Relaxed structures: C2/m TaAs2(10-1) on I4/mmm In(101)

2 cells of TaAs2(10-1) on 6 of In(101), with [010] along [11-1]; the film is strained by −1.0% and −2.5% in the plane and +1.1% along its normal. The learned potential PET-MAD placed the film on the substrate, for up to three pairs of terminations. DFT then relaxed up to 6 Å on each side of the interface, with the rest of the substrate held and the rest of the film rigid, and the same atoms of each slab alone.

The interface (32 As, 30 In and 16 Ta atoms), relaxed in r2SCAN+rVV10:
78
Lattice="-1.6535 2.8819 0 -14.8815 -8.6457 0 0 0 40.32" pbc="T T F"
In -13.228 -7.596 6.811
In -11.575 -4.714 6.811
In -8.268 -4.714 6.811
In -6.614 -1.832 6.811
In -3.307 -1.832 6.811
In -1.653 1.05 6.811
In -14.881 -8.582 9.518
In -13.228 -5.7 9.518
In -9.921 -5.7 9.518
In -8.267 -2.818 9.518
In -4.96 -2.818 9.518
In -3.307 0.064 9.518
In -14.881 -6.677 12.149
In -11.574 -6.677 12.149
In -9.921 -3.795 12.149
In -6.614 -3.795 12.149
In -4.961 -0.913 12.149
In -1.653 -0.913 12.149
In -11.705 -4.765 14.605
In -3.406 -1.973 14.612
In -14.738 -5.352 14.916
In -6.997 -1.528 14.903
In -8.589 -4.295 15.002
In -1.41 0.454 15.02
In -10.459 -5.718 17.235
In -3.629 -0.395 17.253
In -13.25 -6.577 17.627
In -5.635 -2.534 17.628
In -8.962 -2.404 17.777
In -1.613 2.057 17.782
As -9.924 -4.786 19.783
As -2.494 -0.453 19.782
As -14.182 -7.253 20.159
As -6.729 -2.95 20.159
Ta -9.198 -2.454 20.894
Ta -1.769 1.887 20.893
Ta -11.718 -3.904 21.529
Ta -4.283 0.429 21.529
As -12.633 -6.346 21.86
As -5.194 -2.02 21.861
As -9.389 -4.477 22.671
As -1.955 -0.143 22.67
As -15.585 -6.144 23.318
As -8.142 -1.823 23.318
As -12.399 -4.303 24.014
As -4.96 0.022 24.015
Ta -13.261 -6.719 24.502
Ta -5.821 -2.396 24.503
Ta -8.354 -3.863 25.088
Ta -0.914 0.46 25.088
As -10.884 -3.403 25.634
As -3.443 0.92 25.634
As -15.119 -5.879 26.29
As -7.678 -1.556 26.29
As -12.244 -6.119 26.983
As -4.803 -1.796 26.983
As -9.042 -4.267 27.633
As -1.601 0.055 27.633
Ta -11.568 -3.811 28.181
Ta -4.127 0.512 28.181
Ta -14.104 -5.281 28.776
Ta -6.663 -0.958 28.776
As -14.979 -7.703 29.284
As -7.538 -3.38 29.284
As -11.781 -5.854 29.959
As -4.34 -1.532 29.959
As -10.562 -3.219 30.584
As -3.121 1.104 30.584
As -14.761 -5.665 31.431
As -7.32 -1.343 31.431
Ta -8.269 -3.809 31.774
Ta -0.828 0.514 31.774
Ta -10.766 -5.26 32.345
Ta -3.325 -0.937 32.345
As -13.229 -4.76 33.079
As -5.788 -0.437 33.079
As -10.063 -2.929 33.547
As -2.622 1.394 33.547

The strained slab of C2/m TaAs2(10-1) alone (32 As and 16 Ta atoms), relaxed in r2SCAN+rVV10:
48
Lattice="-1.6535 2.8819 0 -14.8815 -8.6457 0 0 0 26.88" pbc="T T F"
As -9.901 -4.763 6.524
As -2.459 -0.443 6.525
As -14.189 -7.266 7.022
As -6.749 -2.94 7.022
Ta -9.19 -2.432 7.733
Ta -1.748 1.889 7.733
Ta -11.708 -3.891 8.284
Ta -4.266 0.429 8.284
As -12.643 -6.351 8.655
As -5.201 -2.03 8.655
As -9.402 -4.474 9.477
As -1.96 -0.153 9.477
As -15.604 -6.156 10.139
As -8.163 -1.833 10.139
As -12.398 -4.299 10.799
As -4.957 0.023 10.799
Ta -13.265 -6.72 11.301
Ta -5.825 -2.397 11.301
Ta -8.366 -3.869 11.893
Ta -0.925 0.454 11.893
As -10.895 -3.408 12.439
As -3.455 0.915 12.439
As -15.13 -5.884 13.095
As -7.689 -1.562 13.095
As -12.255 -6.124 13.788
As -4.815 -1.801 13.788
As -9.053 -4.273 14.438
As -1.612 0.05 14.438
Ta -11.579 -3.816 14.986
Ta -4.138 0.506 14.986
Ta -14.115 -5.286 15.581
Ta -6.675 -0.963 15.581
As -14.99 -7.708 16.09
As -7.549 -3.385 16.09
As -11.792 -5.86 16.764
As -4.351 -1.537 16.764
As -10.573 -3.224 17.389
As -3.133 1.098 17.389
As -14.772 -5.671 18.236
As -7.331 -1.348 18.236
Ta -8.28 -3.814 18.579
Ta -0.839 0.509 18.579
Ta -10.777 -5.266 19.15
Ta -3.337 -0.943 19.15
As -13.24 -4.765 19.885
As -5.799 -0.442 19.885
As -10.074 -2.934 20.352
As -2.633 1.389 20.352
